Relaxed surfaces of TiAuTl (F-43m)

Miller indices refer to the conventional cell with roughly a = 6.4 Å. A slab's termination, or an adsorbate's site, needn't be the most stable one. Unless it was free, the lattice is the bulk crystal's, which may come from another functional.

A (110) slab (14 Au, 14 Ti and 14 Tl atoms), relaxed in r2SCAN with the first 24 atoms held:
42
Lattice="4.4939 0 0 0 12.7107 0 0 0 30.4287" pbc="T T F"
Ti 0 0 11.844
Au 2.247 1.589 11.844
Tl 0 3.178 11.844
Ti 0 6.355 11.844
Au 2.247 7.944 11.844
Tl 0 9.533 11.844
Tl 2.247 0 14.091
Ti 2.247 3.178 14.091
Au 0 4.767 14.091
Tl 2.247 6.355 14.091
Ti 2.247 9.533 14.091
Au 0 11.122 14.091
Ti 0 0 16.338
Au 2.247 1.589 16.338
Tl 0 3.178 16.338
Ti 0 6.355 16.338
Au 2.247 7.944 16.338
Tl 0 9.533 16.338
Tl 2.247 0 18.585
Ti 2.247 3.178 18.585
Au 0 4.767 18.585
Tl 2.247 6.355 18.585
Ti 2.247 9.533 18.585
Au 0 11.122 18.585
Tl 0 2.389 8.265
Au 2.247 9.38 8.713
Tl 2.247 0.43 8.979
Tl 2.247 6.442 9.115
Au 0 11.122 9.305
Ti 0 8.119 9.528
Au 0 4.938 9.608
Ti 2.247 3.407 9.777
Ti 2.247 11.039 10.816
Ti 0 1.508 19.611
Ti 0 6.587 20.646
Au 2.247 8.116 20.821
Ti 2.247 11.297 20.9
Au 2.247 1.589 21.123
Tl 0 9.62 21.314
Tl 0 3.608 21.451
Au 0 12.559 21.716
Tl 2.247 5.565 22.157

A (210) slab (20 Au, 20 Ti and 20 Tl atoms), relaxed in r2SCAN:
60
Lattice="6.3554 0 0 0 14.211 0 0 0 28.911" pbc="T T F"
Tl 0.858 7.672 7.943
Tl 6.189 2.742 8.043
Au 1.458 4.93 8.167
Tl 3.02 9.867 8.349
Au 4.471 12.304 8.299
Ti 3.214 2.894 8.812
Ti 6.117 10.178 8.993
Ti 4.827 0.722 9.395
Au 1.727 0.85 9.387
Au 4.844 7.997 9.567
Tl 3.317 5.755 10.071
Ti 6.351 5.69 10.183
Tl 0.196 12.847 10.183
Ti 3.088 12.881 10.371
Au 4.902 3.496 10.73
Au 1.669 10.614 10.853
Ti 0.103 1.434 11.558
Ti 3.225 8.543 11.592
Tl 3.213 1.503 11.707
Tl 0.111 8.535 11.723
Au 1.687 6.359 12.28
Au 4.837 13.541 12.308
Tl 0.064 4.23 12.94
Ti 3.245 4.281 13.012
Ti 0.024 11.397 13.047
Tl 3.228 11.379 13.018
Au 1.667 2.172 13.834
Au 4.795 9.25 13.771
Ti 0.051 7.104 14.428
Tl 3.236 7.079 14.449
Tl 0.058 0.026 14.463
Ti 3.229 0.002 14.483
Au 4.845 4.934 15.077
Au 1.617 12.067 15.14
Ti 0.067 2.824 15.899
Tl 0.051 9.937 15.893
Ti 3.201 9.92 15.864
Tl 3.242 2.876 15.971
Au 4.865 0.747 16.631
Au 1.659 7.776 16.603
Tl 0.035 5.602 17.204
Tl 3.289 12.782 17.188
Ti 0.048 12.774 17.319
Ti 3.28 5.671 17.353
Au 4.847 10.703 18.059
Au 1.724 3.61 18.181
Ti 6.266 8.436 18.54
Ti 3.173 1.416 18.728
Tl 3.374 8.469 18.728
Tl 0.14 1.35 18.84
Au 1.666 13.319 19.344
Au 4.904 6.255 19.524
Ti 1.649 6.383 19.516
Ti 2.939 11.139 19.918
Ti 0.036 4.212 20.099
Au 1.293 9.013 20.612
Tl 6.197 11.449 20.563
Au 4.635 2.175 20.744
Tl 3.012 4.364 20.868
Tl 4.036 13.644 20.968

A (110) slab (7 Au, 7 Ti and 7 Tl atoms), relaxed in r2SCAN:
21
Lattice="4.4939 0 0 0 6.3554 0 0 0 28.1818" pbc="T T F"
Tl 0 3.666 6.778
Au 2.247 1.722 7.346
Ti 0 0.187 7.632
Ti 2.247 3.094 9.601
Au 0 4.636 9.562
Tl 2.247 6.267 9.569
Tl 0 3.074 11.833
Au 2.247 1.468 11.854
Ti 0 6.258 11.855
Ti 2.247 3.058 14.091
Au 0 4.651 14.091
Tl 2.247 6.226 14.091
Au 2.247 1.468 16.327
Tl 0 3.074 16.349
Ti 0 6.258 16.327
Ti 2.247 3.094 18.581
Au 0 4.636 18.62
Tl 2.247 6.267 18.613
Ti 0 0.187 20.55
Au 2.247 1.722 20.836
Tl 0 3.666 21.404

A (211) slab (10 Au, 10 Ti and 10 Tl atoms), relaxed in r2SCAN with the first 9 atoms held:
30
Lattice="4.4939 0 0 0 11.0078 0 0 0 27.6729" pbc="T T F"
Ti 2.247 0 12.539
Tl 2.247 5.504 12.539
Au 2.247 8.256 12.539
Tl 0 1.835 13.836
Au 0 4.587 13.836
Ti 0 7.339 13.836
Au 2.247 0.917 15.134
Ti 2.247 3.669 15.134
Tl 2.247 9.173 15.134
Tl 2.247 9.159 7.216
Au 2.247 0.876 7.32
Ti 0 0.091 8.671
Au 0 8.429 8.668
Tl 0 5.682 8.838
Tl 2.247 1.91 9.894
Ti 2.247 7.404 9.857
Au 2.247 4.648 9.967
Ti 0 3.655 11.192
Au 0 0.946 11.257
Tl 0 9.212 11.301
Ti 0 10.918 16.274
Tl 0 5.485 16.495
Au 0 8.221 16.503
Ti 0 2.643 16.78
Au 2.247 4.212 17.682
Ti 2.247 6.997 17.751
Tl 2.247 1.463 18.225
Ti 2.247 9.448 18.196
Au 0 10.885 18.851
Tl 0 8.032 19.493

A (211) slab (10 Au, 10 Ti and 10 Tl atoms), relaxed in r2SCAN with the first 9 atoms held:
30
Lattice="4.4939 0 0 0 11.0078 0 0 0 27.6729" pbc="T T F"
Ti 2.247 0 12.539
Tl 2.247 5.504 12.539
Au 2.247 8.256 12.539
Tl 0 1.835 13.836
Au 0 4.587 13.836
Ti 0 7.339 13.836
Au 2.247 0.917 15.134
Ti 2.247 3.669 15.134
Tl 2.247 9.173 15.134
Tl 2.247 9.137 7.196
Au 2.247 0.856 7.332
Ti 0 0.073 8.668
Au 0 8.417 8.664
Tl 0 5.671 8.834
Tl 2.247 1.91 9.895
Ti 2.247 7.398 9.854
Au 2.247 4.646 9.969
Ti 0 3.65 11.192
Au 0 0.941 11.256
Tl 0 9.206 11.296
Ti 0 10.9 16.266
Tl 0 5.452 16.514
Au 0 8.203 16.49
Ti 0 2.614 16.767
Au 2.247 4.184 17.689
Ti 2.247 6.993 17.668
Tl 2.247 1.444 18.235
Ti 2.247 9.449 18.228
Au 0 10.857 18.848
Tl 0 7.983 19.466

A (311) slab (8 Au, 8 Ti and 8 Tl atoms), relaxed in r2SCAN with the first 10 atoms held:
24
Lattice="4.4939 0 0 -2.247 7.4523 0 0 0 29.5507" pbc="T T F"
Tl 2.247 6.097 11.661
Ti 2.247 0.677 12.62
Au 0 5.42 13.099
Tl 0 2.71 13.578
Ti 2.247 4.742 14.536
Au 2.247 2.032 15.015
Tl 0 6.775 15.494
Ti 0 1.355 16.452
Au 2.247 6.097 16.931
Tl 2.247 3.387 17.41
Au 2.247 0.558 7.371
Tl 0 5.287 7.702
Ti 2.248 7.447 8.796
Au 2.247 4.803 9.265
Tl 2.247 2.086 9.68
Ti 0 4.027 10.664
Au 0 1.356 11.182
Ti 0 5.37 18.259
Au 0 2.711 18.891
Tl 2.247 7.394 19.514
Ti 2.247 1.82 20.23
Ti 2.247 4.467 20.277
Au 0 6.108 20.725
Tl 0 3.288 21.773
